Relaxed surfaces of In7IrGa8Al16O48 (P1)

Miller indices refer to the conventional cell with roughly a = 8.9 Å, b = 10.0 Å, c = 11.1 Å, alpha = 89.5°, beta = 68.7°, gamma = 89.0°. A slab's termination, or an adsorbate's site, needn't be the most stable one. Unless it was free, the lattice is the bulk crystal's, which may come from another functional.

A (101) slab (32 Al, 16 Ga, 14 In, 2 Ir and 96 O atoms), relaxed in r2SCAN with the first 76 atoms held:
160
Lattice="10.0541 0 0 -0.1013 11.454 0 0 0 29.2987" pbc="T T F"
Al 9.81 3.788 11.545
O 1.512 4.206 11.536
O 3.555 0.751 11.614
O 3.388 6.619 11.593
Al 9.783 9.477 11.579
O 4.912 9.595 11.647
O 5.025 3.899 11.69
O 1.519 9.833 11.66
O 6.544 1.223 11.807
O 9.355 2.088 11.752
O 9.405 7.765 11.808
O 8.606 5.045 11.874
O 8.581 10.752 11.858
O 6.573 7.081 11.989
In 3.088 2.834 12.265
Ga 2.058 5.636 12.537
In 2.991 8.501 12.531
Ga 2.015 11.379 12.495
Ga 6.142 2.788 12.746
Ir 4.997 11.414 12.675
Ga 6.077 8.641 12.824
In 5.135 5.678 12.997
O 1.519 1.461 13.211
O 1.477 7.152 13.373
O 9.849 3.749 13.526
O 6.752 4.262 13.645
O 3.187 4.576 13.611
O 9.727 9.464 13.559
O 6.581 10.216 13.606
O 3.328 10.469 13.585
O 4.866 1.751 13.688
Al 9.934 2 13.717
Al 9.868 7.71 13.749
O 4.673 7.811 13.711
Al 8.361 10.62 13.743
Al 8.46 4.837 13.756
O 8.572 0.909 14.022
O 8.516 6.599 14.067
O 4.725 5.811 15.232
Al 3.29 10.473 15.393
Al 3.398 4.661 15.51
Al 4.905 1.778 15.596
O 0.113 2.009 15.628
O 8.572 4.622 15.627
Al 4.791 7.571 15.556
O 8.468 10.364 15.608
O 6.621 2.307 15.702
O 0.067 7.745 15.66
O 6.52 8.08 15.681
O 3.574 2.927 15.759
O 4.673 0.049 15.875
O 1.762 5.27 15.935
O 3.521 8.823 15.871
O 1.676 10.979 15.914
In 8.22 0.961 16.294
In 8.157 6.696 16.262
Ga 7.196 3.793 16.569
Ga 7.113 9.541 16.584
In 0.265 3.872 16.691
In 0.173 9.599 16.713
Ga 1.211 1.03 16.813
Ga 1.155 6.742 16.834
O 6.704 5.371 17.354
O 4.603 7.362 17.415
O 3.844 4.649 17.543
O 6.659 11.058 17.462
O 4.834 1.797 17.587
O 8.409 2.809 17.641
O 8.354 8.499 17.596
O 9.91 0.057 17.714
O 1.735 2.557 17.685
Al 5.062 0.077 17.839
Al 3.517 2.93 17.768
O 9.899 5.755 17.766
O 1.661 8.249 17.769
Al 3.431 8.655 17.769
O 4.325 9.749 6.965
O 4.418 3.963 7.097
O 3.627 6.853 7.243
O 8.462 2.805 7.431
O 8.436 8.532 7.422
O 6.523 0.353 7.465
Al 4.757 5.592 7.511
O 6.474 6.064 7.497
Al 4.73 11.291 7.545
O 3.645 1.125 7.613
O 9.817 5.717 7.575
Al 3.336 8.509 7.593
O 9.829 11.437 7.603
Al 3.343 2.825 7.742
O 1.639 8.997 7.822
O 1.647 3.26 7.856
Ga 7.144 1.87 8.294
In 8.071 4.721 8.288
Ga 7.12 7.59 8.299
In 8.053 10.446 8.269
In 0.06 7.639 8.42
In 0.066 1.898 8.48
Ga 0.953 4.785 8.641
Ga 0.955 10.492 8.674
O 6.535 3.367 9.219
O 6.521 9.108 9.188
O 4.506 5.432 9.359
O 1.641 6.318 9.405
O 3.782 8.324 9.423
O 4.52 11.095 9.363
O 8.202 0.851 9.514
O 1.695 0.543 9.556
O 3.736 2.668 9.625
O 8.126 6.592 9.559
Al 3.426 0.888 9.678
O 9.754 3.792 9.665
O 9.765 9.487 9.695
Al 3.321 6.656 9.791
Al 5.02 3.851 9.908
Al 4.986 9.51 9.892
Al 8.212 0.873 11.292
Al 8.172 6.643 11.333
Al 5.079 5.78 18.01
O 3.625 10.381 18.066
Al 8.346 2.853 19.415
Al 8.286 8.513 19.369
Al 9.985 0.007 19.606
O 3.483 2.934 19.646
Al 9.961 5.697 19.603
O 5.334 0.148 19.682
O 3.603 8.373 19.652
O 1.636 0.438 19.758
O 5.166 5.784 19.765
O 9.486 9.723 19.76
O 8.763 1.242 19.91
O 9.595 3.989 19.871
O 8.766 6.938 19.936
O 1.586 6.056 19.99
O 6.698 8.918 19.953
O 6.82 3.334 20.101
In 3.232 10.508 20.47
Ga 2.297 1.881 20.714
Ir 5.155 7.641 20.747
Ga 2.283 7.578 20.764
In 3.206 4.708 20.907
Ga 6.171 10.475 20.882
In 5.305 1.911 20.965
Ga 6.191 4.82 21.058
O 1.626 9.165 21.355
O 3.55 0.873 21.608
O 1.617 3.378 21.586
O 4.837 9.443 21.633
Al -0.081 9.571 21.571
Al 8.567 1.044 21.748
Al 9.949 3.838 21.718
O 3.632 6.672 21.668
O 9.704 11.275 21.734
O 6.891 0.492 21.817
O 6.721 6.447 21.758
Al 8.465 6.832 21.773
O 4.904 3.808 21.886
O 9.549 5.498 21.979
O 8.938 8.406 22.24
O 8.934 2.607 22.307
